Relaxed surfaces of BaAs4O6Te (P6/mmm)

Miller indices refer to the conventional cell with roughly a = 5.3 Å, c = 8.3 Å. A slab's termination, or an adsorbate's site, needn't be the most stable one. Unless it was free, the lattice is the bulk crystal's, which may come from another functional.

A (0001) slab (16 As, 4 Ba, 24 O and 4 Te atoms), relaxed in r2SCAN+rVV10:
48
Lattice="5.2375 0 0 0 9.0716 0 0 0 32.7193" pbc="T T F"
Te 0 0 8.342
As 2.619 1.476 9.538
As 2.619 7.596 9.538
As 0 2.978 9.629
As 0 6.093 9.629
O 2.619 0 10.617
O 1.348 2.336 10.636
O 3.889 2.336 10.636
O 0 4.536 10.63
O 1.348 6.735 10.636
O 3.889 6.735 10.636
Ba 0 0 12.054
Ba 2.619 4.536 12.212
O 2.619 0 13.577
O 1.306 2.264 13.595
O 3.931 2.264 13.595
O 0 4.536 13.61
O 1.306 6.808 13.595
O 3.931 6.808 13.595
As 2.619 1.505 14.629
As 0 3.018 14.648
As 0 6.054 14.648
As 2.619 7.567 14.629
Te 2.619 4.536 16.323
Te 0 0 16.397
As 2.619 1.518 18.071
As 0 3.031 18.091
As 0 6.041 18.091
As 2.619 7.553 18.071
O 2.619 0 19.109
O 1.312 2.272 19.124
O 3.925 2.272 19.124
O 0 4.536 19.143
O 1.312 6.799 19.124
O 3.925 6.799 19.124
Ba 0 0 20.507
Ba 2.619 4.536 20.665
O 2.619 0 22.089
O 1.271 2.199 22.083
O 3.967 2.199 22.083
O 0 4.536 22.103
O 1.271 6.872 22.083
O 3.967 6.872 22.083
As 2.619 1.557 23.09
As 2.619 7.514 23.09
As 0 3.06 23.182
As 0 6.012 23.182
Te 2.619 4.536 24.377

A (0001) slab (24 As, 6 Ba, 36 O and 6 Te atoms), relaxed in r2SCAN+rVV10 with the first 26 atoms held:
72
Lattice="5.2375 0 0 0 9.0716 0 0 0 41.179" pbc="T T F"
Te 0 0 16.36
Te 2.619 4.536 16.36
As 2.619 1.512 18.076
As 0 3.024 18.076
As 0 6.048 18.076
As 2.619 7.56 18.076
O 2.619 0 19.12
O 1.309 2.268 19.12
O 3.928 2.268 19.12
O 0 4.536 19.12
O 1.309 6.804 19.12
O 3.928 6.804 19.12
Ba 0 0 20.589
Ba 2.619 4.536 20.589
O 2.619 0 22.059
O 1.309 2.268 22.059
O 3.928 2.268 22.059
O 0 4.536 22.059
O 1.309 6.804 22.059
O 3.928 6.804 22.059
As 2.619 1.512 23.103
As 0 3.024 23.103
As 0 6.048 23.103
As 2.619 7.56 23.103
Te 0 0 24.819
Te 2.619 4.536 24.819
Te 0 0 8.343
As 2.619 1.476 9.537
As 2.619 7.596 9.537
As 0 2.978 9.628
As 0 6.094 9.628
O 2.619 0 10.616
O 1.348 2.336 10.635
O 3.889 2.336 10.635
O 0 4.536 10.628
O 1.348 6.735 10.635
O 3.889 6.735 10.635
Ba 0 0 12.056
Ba 2.619 4.536 12.208
O 2.619 0 13.576
O 1.309 2.268 13.595
O 3.929 2.268 13.595
O 0 4.536 13.611
O 1.309 6.804 13.595
O 3.929 6.804 13.595
As 2.619 1.504 14.63
As 0 3.016 14.647
As 0 6.056 14.647
As 2.619 7.568 14.63
As 2.619 1.52 26.532
As 0 3.032 26.549
As 0 6.039 26.549
As 2.619 7.552 26.532
O 2.619 0 27.568
O 1.31 2.268 27.584
O 3.927 2.268 27.584
O 0 4.536 27.603
O 1.31 6.803 27.584
O 3.927 6.803 27.584
Ba 0 0 28.971
Ba 2.619 4.536 29.123
O 1.271 2.199 30.544
O 3.967 2.199 30.544
O 1.271 6.872 30.544
O 3.967 6.872 30.544
O 2.619 0 30.551
O 0 4.536 30.563
As 2.619 1.558 31.551
As 0 3.06 31.642
As 0 6.011 31.642
As 2.619 7.514 31.551
Te 2.619 4.536 32.836
